Relaxed surfaces of La2Te2O7 (Fd-3m)

Miller indices refer to the conventional cell with roughly a = 10.9 Å. A slab's termination, or an adsorbate's site, needn't be the most stable one. Unless it was free, the lattice is the bulk crystal's, which may come from another functional.

A (100) slab (8 La, 28 O and 8 Te atoms), relaxed in r2SCAN+rVV10 with the first 18 atoms held:
44
Lattice="7.7731 0 0 0 7.7731 0 0 0 26.6329" pbc="T T F"
O 5.83 3.887 11.555
O 4.161 1.669 11.942
O 7.499 1.669 11.942
O 1.943 3.887 11.942
O 4.161 6.104 11.942
O 7.499 6.104 11.942
O 1.943 0 12.33
Te 0 0 13.316
Te 3.887 0 13.316
La 0 3.887 13.316
La 3.887 3.887 13.316
O 5.83 0 14.303
O 0.274 1.669 14.691
O 3.612 1.669 14.691
O 5.83 3.887 14.691
O 0.274 6.104 14.691
O 3.612 6.104 14.691
O 1.943 3.887 15.078
O 7.206 2.343 7.492
Te 0.5 3.887 7.473
O 7.206 5.43 7.492
La 7.013 0 8.117
O 0.989 0 9.293
O 0.923 3.887 9.289
O 3.855 2.371 9.453
O 3.855 5.402 9.453
O 5.469 0 9.944
Te 5.399 2.061 10.462
Te 5.399 5.713 10.462
La 1.812 1.899 10.607
La 1.812 5.874 10.607
La 5.698 1.899 16.026
La 5.698 5.874 16.026
Te 1.513 2.061 16.171
Te 1.513 5.713 16.171
O 1.582 0 16.689
O 7.742 2.371 17.18
O 7.742 5.402 17.18
O 4.876 0 17.34
O 4.809 3.887 17.344
La 3.126 0 18.516
O 3.319 2.343 19.141
O 3.319 5.43 19.141
Te 4.387 3.887 19.16

A (110) slab (12 La, 42 O and 12 Te atoms), relaxed in r2SCAN+rVV10 with the first 22 atoms held:
66
Lattice="7.7731 0 0 0 10.9929 0 0 0 25.6307" pbc="T T F"
La 0 0 11.707
La 3.887 0 11.707
O 1.943 1.374 11.707
O 5.83 1.762 11.707
O 1.943 4.51 11.707
Te 0 5.496 11.707
Te 3.887 5.496 11.707
O 5.83 6.483 11.707
O 1.943 9.231 11.707
O 5.83 9.619 11.707
O 4.161 4.122 13.376
O 7.499 4.122 13.376
O 0.274 6.871 13.376
O 3.612 6.871 13.376
La 1.943 2.748 13.65
Te 5.83 2.748 13.65
Te 1.943 8.245 13.65
La 5.83 8.245 13.65
O 4.161 1.374 13.924
O 7.499 1.374 13.924
O 0.274 9.619 13.924
O 3.612 9.619 13.924
O 5.83 3.856 7.662
O 1.943 7.137 7.662
Te 0 0 7.846
Te 3.887 0 7.846
O 5.83 0.498 7.928
O 1.943 4.251 7.936
La 0 5.496 7.852
La 3.887 5.496 7.852
O 5.83 6.742 7.936
O 1.943 10.495 7.928
O 0.269 1.335 9.151
O 3.617 1.335 9.151
O 4.156 9.658 9.151
O 7.504 9.658 9.151
Te 5.83 2.865 9.337
Te 1.943 8.128 9.337
La 1.943 2.862 9.81
La 5.83 8.131 9.81
O 4.342 4.038 9.881
O 7.318 4.038 9.881
O 0.456 6.955 9.881
O 3.431 6.955 9.881
O 1.943 4.096 15.591
O 5.83 6.897 15.591
O 1.943 1.066 15.735
O 5.83 9.927 15.735
Te 0 0 15.762
Te 3.887 0 15.762
O 5.83 3.664 15.878
O 1.943 7.329 15.878
La 0 5.496 15.973
La 3.887 5.496 15.973
O 4.425 1.368 17.135
O 7.235 1.368 17.135
O 0.539 9.625 17.135
O 3.348 9.625 17.135
La 1.943 2.713 17.483
La 5.83 8.279 17.483
Te 5.83 2.824 17.62
Te 1.943 8.169 17.62
O 3.927 3.917 17.704
O 7.733 3.917 17.704
O 0.04 7.076 17.704
O 3.846 7.076 17.704

A (110) slab (20 La, 70 O and 20 Te atoms), relaxed in r2SCAN+rVV10 with the first 44 atoms held:
110
Lattice="7.7731 0 0 0 10.9929 0 0 0 33.4038" pbc="T T F"
O 4.161 4.122 13.376
O 7.499 4.122 13.376
O 0.274 6.871 13.376
O 3.612 6.871 13.376
La 1.943 2.748 13.65
Te 5.83 2.748 13.65
Te 1.943 8.245 13.65
La 5.83 8.245 13.65
O 4.161 1.374 13.924
O 7.499 1.374 13.924
O 0.274 9.619 13.924
O 3.612 9.619 13.924
Te 0 0 15.593
Te 3.887 0 15.593
O 1.943 0.986 15.593
O 5.83 3.735 15.593
O 1.943 4.122 15.593
La 0 5.496 15.593
La 3.887 5.496 15.593
O 5.83 6.871 15.593
O 1.943 7.258 15.593
O 5.83 10.007 15.593
O 4.161 1.374 17.262
O 7.499 1.374 17.262
O 0.274 9.619 17.262
O 3.612 9.619 17.262
La 1.943 2.748 17.536
Te 5.83 2.748 17.536
Te 1.943 8.245 17.536
La 5.83 8.245 17.536
O 4.161 4.122 17.811
O 7.499 4.122 17.811
O 0.274 6.871 17.811
O 3.612 6.871 17.811
La 0 0 19.48
La 3.887 0 19.48
O 1.943 1.374 19.48
O 5.83 1.762 19.48
O 1.943 4.51 19.48
Te 0 5.496 19.48
Te 3.887 5.496 19.48
O 5.83 6.483 19.48
O 1.943 9.231 19.48
O 5.83 9.619 19.48
O 5.83 3.932 7.752
O 1.943 7.061 7.752
Te 0 0 7.92
Te 3.887 0 7.92
O 5.83 0.509 7.957
O 1.943 4.217 8.005
La 0 5.496 7.965
La 3.887 5.496 7.965
O 5.83 6.776 8.005
O 1.943 10.484 7.957
O 0.305 1.311 9.247
O 3.582 1.311 9.247
O 4.192 9.682 9.247
O 7.468 9.682 9.247
Te 5.83 2.87 9.415
Te 1.943 8.123 9.415
La 1.943 2.9 9.86
La 5.83 8.093 9.86
O 4.337 4.003 9.996
O 7.323 4.003 9.996
O 0.45 6.99 9.996
O 3.436 6.99 9.996
O 5.83 1.677 11.584
O 1.943 9.315 11.584
La 0 0 11.682
La 3.887 0 11.682
O 1.943 1.42 11.767
O 5.83 9.573 11.767
O 1.943 4.638 11.936
O 5.83 6.355 11.936
Te 0 5.496 11.955
Te 3.887 5.496 11.955
O 4.391 4.135 20.978
O 7.269 4.135 20.978
O 0.504 6.858 20.978
O 3.383 6.858 20.978
Te 5.83 2.624 21.343
Te 1.943 8.369 21.343
O 4.029 1.481 21.383
O 7.631 1.481 21.383
La 1.943 2.723 21.406
La 5.83 8.27 21.406
O 0.142 9.511 21.383
O 3.744 9.511 21.383
O 1.943 4.076 23.424
O 5.83 6.917 23.424
Te 0 0 23.521
Te 3.887 0 23.521
O 1.943 0.991 23.566
O 5.83 10.002 23.566
O 5.83 3.822 23.728
La 0 5.496 23.717
La 3.887 5.496 23.717
O 1.943 7.171 23.728
O 4.364 1.364 24.812
O 7.296 1.364 24.812
O 0.477 9.629 24.812
O 3.41 9.629 24.812
La 1.943 2.696 25.256
La 5.83 8.297 25.256
Te 5.83 2.92 25.395
Te 1.943 8.073 25.395
O 3.97 3.911 25.544
O 7.69 3.911 25.544
O 0.084 7.082 25.544
O 3.803 7.082 25.544

A (100) slab (12 La, 42 O and 12 Te atoms), relaxed in r2SCAN+rVV10 with the first 28 atoms held:
66
Lattice="7.7731 0 0 0 7.7731 0 0 0 32.1293" pbc="T T F"
O 1.943 0 12.33
Te 0 0 13.316
Te 3.887 0 13.316
La 0 3.887 13.316
La 3.887 3.887 13.316
O 5.83 0 14.303
O 0.274 1.669 14.691
O 3.612 1.669 14.691
O 5.83 3.887 14.691
O 0.274 6.104 14.691
O 3.612 6.104 14.691
O 1.943 3.887 15.078
Te 1.943 1.943 16.065
La 5.83 1.943 16.065
Te 1.943 5.83 16.065
La 5.83 5.83 16.065
O 1.943 0 17.051
O 5.83 0 17.439
O 0.274 2.218 17.439
O 3.612 2.218 17.439
O 0.274 5.556 17.439
O 3.612 5.556 17.439
O 5.83 3.887 17.827
La 0 0 18.813
La 3.887 0 18.813
Te 0 3.887 18.813
Te 3.887 3.887 18.813
O 1.943 3.887 19.799
O 7.3 2.344 7.425
Te 0.594 3.887 7.449
O 7.3 5.429 7.425
La 7.075 0 8.068
O 1.02 0 9.294
O 0.949 3.887 9.285
O 3.87 2.268 9.537
O 3.87 5.505 9.537
O 5.63 0 9.932
Te 5.499 2.063 10.452
Te 5.499 5.71 10.452
La 1.811 1.899 10.609
La 1.811 5.874 10.609
O 5.523 3.887 11.5
O 4.43 1.626 12.015
O 7.485 1.749 11.961
O 1.98 3.887 11.968
O 7.485 6.024 11.961
O 4.43 6.147 12.015
O 4.43 2.26 20.114
O 4.43 5.513 20.114
O 1.98 0 20.162
O 7.485 2.138 20.168
O 7.485 5.636 20.168
O 5.523 0 20.629
La 1.811 1.988 21.52
La 1.811 5.786 21.52
Te 5.499 1.824 21.678
Te 5.499 5.949 21.678
O 5.63 3.887 22.197
O 3.87 1.618 22.592
O 3.87 6.155 22.592
O 0.949 0 22.844
O 1.02 3.887 22.835
La 7.075 3.887 24.061
Te 0.594 0 24.68
O 7.3 1.543 24.705
O 7.3 6.23 24.705
